Relaxed crystal structures

Sr2SnBi2 (Immm), relaxed in r2SCAN+rVV10:
{"group": "Immm", "cell": {"a": 4.621, "b": 7.672, "c": 9.667}, "sites": [["Sr", "4i", 0, 0, 0.2801], ["Sn", "2b", 0, 0.5, 0.5], ["Bi", "4g", 0, 0.2922, 0]]}

SrNiPdBi2 (P21/m), relaxed in r2SCAN+rVV10:
{"group": "P2_1/m", "cell": {"a": 4.817, "b": 4.732, "c": 10.329, "beta": 91.69}, "sites": [["Sr", "2e", 0.2429, 0.25, 0.2396], ["Ni", "2e", 0.2547, 0.25, 0.614], ["Pd", "2e", 0.7967, 0.25, 1], ["Bi", "2e", 0.2795, 0.25, 0.8632], ["Bi", "2e", 0.7497, 0.25, 0.5018]]}

Sr7Bi3O2 (I4/mmm), relaxed in r2SCAN+rVV10:
{"group": "I4/mmm", "cell": {"a": 5.05, "c": 27.907}, "sites": [["Sr", "2a", 0, 0, 0], ["Sr", "4e", 0, 0, 0.1998], ["Sr", "8g", 0, 0.5, 0.0941], ["Bi", "2b", 0, 0, 0.5], ["Bi", "4e", 0, 0, 0.3207], ["O", "4e", 0, 0, 0.0906]]}

SrNiPdBi2 (P4/nmm), relaxed in r2SCAN+rVV10:
{"group": "P4/nmm", "origin": 2, "cell": {"a": 4.768, "c": 10.346}, "sites": [["Sr", "2c", 0.25, 0.25, 0.2389], ["Ni", "2c", 0.25, 0.25, 0.6134], ["Pd", "2a", 0.75, 0.25, 0], ["Bi", "2c", 0.25, 0.25, 0.8611], ["Bi", "2b", 0.75, 0.25, 0.5]]}
